Relaxed structures from a DFT study of interstitial F in amorphous Ga-Zn oxide (Ga:Zn = 1:1)

They can include metastable forms and reference structures, such as a clean host or a free molecule. Learned potentials proposed many of the starting structures, and made any amorphous part.

A periodic cell (FGa36O90Zn36, charge -1), relaxed in r2SCAN:
163
Lattice="12.6926 0 0 0 12.6926 0 0 0 12.6926" pbc="T T T"
O 10.976 7.856 0.13
O 4.284 9.382 0.079
Zn 10.647 2.646 0.154
O 5.577 3.022 0.217
O 7.518 12.667 0.321
O 1.961 3.427 0.392
O 11.614 4.763 0.421
Ga 7.346 6.75 0.373
O 4.266 12.592 0.421
O 8.658 2.948 0.654
Ga 1.147 1.836 0.803
Ga 2.514 9.204 0.752
Zn 7.26 10.71 0.757
O 8.873 5.882 0.933
O 9.249 10.431 1.017
Ga 8.149 1.304 1.38
O 12.128 2.256 1.391
O 2.219 10.955 1.403
O 11.978 11.721 1.41
O 3.997 5.376 1.551
O 6.077 7.239 1.601
Ga 5.128 8.791 1.581
O 0.611 8.88 1.621
O 9.734 0.711 2.028
Ga 10.188 11.653 1.984
Ga 3.313 12.374 1.956
Ga 5.767 3.003 2.092
Zn 2.795 4.028 2.087
O 2.077 1.055 2.211
O 3.402 8.334 2.232
Ga 0.586 10.678 2.19
Zn 12.104 4.19 2.27
Zn 8.68 4.472 2.346
O 6.103 10.177 2.263
O 6.666 4.56 2.383
O 6.768 1.569 2.561
Ga 5.366 5.873 2.648
Ga 12.498 7.873 2.931
Zn 10.985 1.786 3.078
O 10.377 3.641 3.146
O 4.26 3.017 3.166
O 1.244 3.873 3.211
O 12.345 6.002 3.207
O 10.782 8.237 3.365
O 4.173 12.148 3.607
Zn 6.013 0.303 3.842
O 10.351 11.305 3.797
Zn 1.579 2 3.858
Ga 2.753 7.948 3.899
Zn 10.391 6.509 4.023
O 7.919 8.762 4.048
Ga 6.789 10.159 4.025
O 0.699 10.951 3.962
O 7.585 11.844 4.013
O 8.755 5.529 4.059
O 5.517 6.716 4.232
Ga 1.119 5.417 4.309
O 2.832 6.149 4.334
Zn 9.709 9.456 4.307
O 12.487 1.374 4.353
O 0.941 8.001 4.355
Zn 7.428 6.933 4.533
Zn 12.014 12.085 4.544
F 9.793 1.046 4.705
Ga 4.397 2.774 4.992
Zn 9.956 4.129 5.006
O 3.079 9.347 5.021
Ga 3.855 11.001 5.074
Ga 9.007 12.101 5.173
O 5.726 1.552 5.346
Zn 1.136 9.711 5.405
O 2.709 2.157 5.505
O 5.63 10.555 5.457
Zn 4.334 6.231 5.661
O 0.684 4.644 5.878
O 4.562 4.301 6.036
O 10.584 5.948 5.954
O 9.341 10.417 5.981
Ga 12.091 1.693 6.169
O 10.798 2.979 6.288
O 2.695 11.617 6.418
O 11.858 12.527 6.423
O 7.67 6.951 6.452
O 8.395 0.382 6.715
Zn 1.887 3.564 6.837
Zn 2.312 0.793 6.905
Ga 6.662 1.483 6.93
O 12.62 9.635 6.903
Zn 12.043 5.351 7.05
Ga 9.294 6.548 7.103
O 4.596 7.3 7.24
Zn 9.552 1.932 7.327
O 7.844 2.902 7.295
O 0.745 2.015 7.421
Zn 6.03 10.752 7.361
Ga 9.37 9.769 7.679
Ga 12.198 11.3 7.727
Zn 6.426 7.123 7.827
Ga 4.655 4.101 7.862
O 0.506 6.628 8.042
O 6.114 12.683 7.986
O 5.364 2.43 8.143
O 9.844 8.039 8.082
Ga 0.471 8.407 8.191
O 4.501 10.168 8.348
Ga 2.832 11.094 8.338
O 2.926 4.033 8.4
O 7.707 10.285 8.408
Zn 8.135 12.201 8.433
O 8.922 5.333 8.464
Ga 3.889 8.416 8.504
O 10.57 10.933 8.548
O 3.192 0.295 8.617
Ga 7.498 4.122 8.615
O 2.176 9.134 8.579
O 10.835 1.424 8.731
O 5.952 5.146 8.663
O 11.5 4.519 8.78
O 0.939 11.466 8.895
Ga 4.847 0.945 9.113
Zn 12.312 2.708 9.06
Zn 0.233 5.569 9.634
O 7.125 7.631 9.609
Ga 9.944 4.453 9.909
Zn 9.114 7.428 9.858
O 12.553 8.836 9.897
O 8.501 0.341 10.101
O 4.166 7.568 10.101
Ga 2.704 3.62 10.234
O 8.145 3.609 10.248
Zn 11.048 10.123 10.231
O 0.866 3.648 10.311
Zn 5.679 6.404 10.336
Zn 7.309 9.427 10.336
Ga 10.081 1.281 10.389
Ga 1.259 10.145 10.487
Zn 2.264 0.368 10.571
O 3.421 1.985 10.637
O 2.856 11.172 10.603
O 5.639 0.661 10.726
O 9.426 9.281 10.757
O 10.622 3.014 10.925
O 10.024 6.043 10.873
O 3.547 5.051 11.028
Zn 2.644 6.898 11
Ga 7.165 12.529 11.244
O 0.819 6.273 11.332
O 12.423 10.808 11.434
O 6.523 10.779 11.451
Zn 12.633 7.989 11.815
O 1.771 8.747 11.806
Zn 4.466 11.048 11.796
O 6.449 5.561 11.936
O 10.665 0.566 11.964
O 0.996 0.69 12.048
Zn 7.411 3.749 12.033
Zn 4.604 1.526 12.169
Zn 0.617 4.483 12.164
Ga 12.183 12.355 12.326
Zn 4.639 4.769 12.545
O 7.761 8.435 12.554
Ga 9.514 8.99 12.599
Ga 10.429 6.068 12.669

A periodic cell (FGa36O90Zn36, charge -1), relaxed in HSE06:
163
Lattice="12.6926 0 0 0 12.6926 0 0 0 12.6926" pbc="T T T"
Zn 10.642 2.634 0.149
O 10.972 7.855 0.121
O 4.28 9.389 0.089
O 5.574 3.021 0.225
O 7.514 12.671 0.322
O 1.949 3.425 0.405
O 11.62 4.777 0.422
Ga 7.347 6.749 0.379
O 4.253 12.595 0.42
O 8.655 2.938 0.652
Ga 1.142 1.836 0.809
Ga 2.512 9.212 0.757
Zn 7.265 10.71 0.755
O 8.873 5.876 0.922
O 9.254 10.434 1.005
Ga 8.147 1.303 1.38
O 12.126 2.259 1.39
O 2.218 10.951 1.424
O 11.975 11.713 1.397
O 4.004 5.367 1.557
O 6.071 7.238 1.595
Ga 5.122 8.787 1.58
O 0.605 8.883 1.63
O 9.731 0.709 2.023
Ga 10.189 11.655 1.972
Ga 3.31 12.377 1.957
Ga 5.771 3.007 2.094
Zn 2.8 4.019 2.091
O 2.081 1.06 2.211
O 3.397 8.329 2.224
Ga 0.579 10.677 2.189
Zn 12.104 4.195 2.268
O 6.107 10.16 2.262
Zn 8.684 4.484 2.352
O 6.668 4.559 2.383
O 6.768 1.573 2.556
Ga 5.371 5.87 2.644
Ga 12.494 7.873 2.933
Zn 10.982 1.791 3.075
O 4.271 3.019 3.173
O 10.382 3.645 3.151
O 1.247 3.877 3.218
O 12.355 6.005 3.211
O 10.787 8.23 3.382
O 4.173 12.145 3.602
Zn 6.012 0.316 3.846
O 10.336 11.3 3.777
Zn 1.572 2 3.861
Ga 2.747 7.952 3.888
Zn 10.408 6.503 4.041
Ga 6.775 10.157 4.026
O 0.666 10.942 3.958
O 7.567 11.838 4.028
O 8.766 5.533 4.061
O 7.906 8.768 4.068
O 5.522 6.696 4.229
Ga 1.125 5.42 4.309
O 2.828 6.164 4.335
O 0.941 7.998 4.345
Zn 9.696 9.462 4.289
O 12.483 1.366 4.354
Zn 7.428 6.929 4.538
Zn 11.989 12.08 4.546
F 9.801 1.016 4.707
Ga 4.396 2.779 4.996
Zn 9.954 4.124 5.011
O 3.07 9.356 4.994
Ga 3.851 11.002 5.069
Ga 8.988 12.096 5.176
O 5.729 1.568 5.349
Zn 1.127 9.702 5.388
O 2.714 2.151 5.506
O 5.617 10.547 5.454
Zn 4.333 6.23 5.659
O 0.706 4.671 5.887
O 4.544 4.299 6.046
O 10.581 5.938 5.966
O 9.361 10.428 5.977
Ga 12.095 1.682 6.168
O 10.797 2.956 6.277
O 2.713 11.616 6.423
O 11.887 12.52 6.428
O 7.672 6.925 6.453
O 8.383 0.387 6.712
Zn 1.894 3.561 6.831
Zn 2.316 0.788 6.911
Ga 6.658 1.49 6.932
O 12.636 9.624 6.908
Zn 12.057 5.374 7.052
Ga 9.293 6.543 7.108
O 4.597 7.308 7.24
Zn 9.546 1.932 7.322
O 7.837 2.901 7.309
O 0.744 2.019 7.413
Zn 6.015 10.761 7.359
Ga 9.375 9.776 7.669
Ga 12.212 11.285 7.721
Zn 6.426 7.119 7.818
Ga 4.655 4.097 7.866
O 6.113 12.69 7.983
O 5.358 2.427 8.142
O 0.51 6.636 8.056
O 9.828 8.044 8.071
Ga 0.489 8.41 8.2
Ga 2.837 11.091 8.341
O 2.931 4.026 8.406
O 4.5 10.165 8.356
O 7.714 10.294 8.392
Zn 8.122 12.211 8.433
O 8.923 5.333 8.467
Ga 3.894 8.414 8.51
O 10.585 10.921 8.536
O 3.2 0.289 8.62
Ga 7.5 4.128 8.619
O 2.187 9.129 8.584
O 10.825 1.429 8.734
O 5.951 5.139 8.662
O 11.495 4.524 8.781
O 0.949 11.454 8.886
Zn 12.304 2.715 9.047
Ga 4.848 0.945 9.111
Zn 0.234 5.562 9.635
O 7.125 7.641 9.6
Ga 9.943 4.457 9.911
Zn 9.115 7.432 9.854
O 12.564 8.843 9.899
O 8.499 0.337 10.107
O 4.167 7.557 10.098
Ga 2.701 3.616 10.232
O 8.142 3.622 10.249
Zn 11.051 10.12 10.221
O 0.866 3.648 10.309
Zn 5.698 6.417 10.335
Zn 7.324 9.445 10.313
Ga 10.075 1.284 10.386
Ga 1.259 10.149 10.49
Zn 2.268 0.366 10.582
O 3.416 1.984 10.639
O 2.851 11.171 10.606
O 5.644 0.666 10.721
O 9.429 9.281 10.758
O 10.607 3.016 10.923
O 10.02 6.043 10.874
O 3.529 5.04 11.044
Zn 2.65 6.89 11.006
Ga 7.163 12.532 11.248
O 0.82 6.277 11.329
O 6.53 10.783 11.447
O 12.422 10.821 11.418
Zn 12.639 7.989 11.812
O 1.77 8.758 11.817
Zn 4.464 11.047 11.801
O 6.447 5.568 11.941
O 10.675 0.573 11.952
Zn 7.412 3.753 12.035
O 0.993 0.691 12.059
Zn 4.609 1.527 12.164
Zn 0.623 4.49 12.164
Ga 12.183 12.358 12.321
Zn 4.643 4.77 12.546
O 7.775 8.423 12.56
Ga 9.516 8.989 12.596
Ga 10.428 6.069 12.666
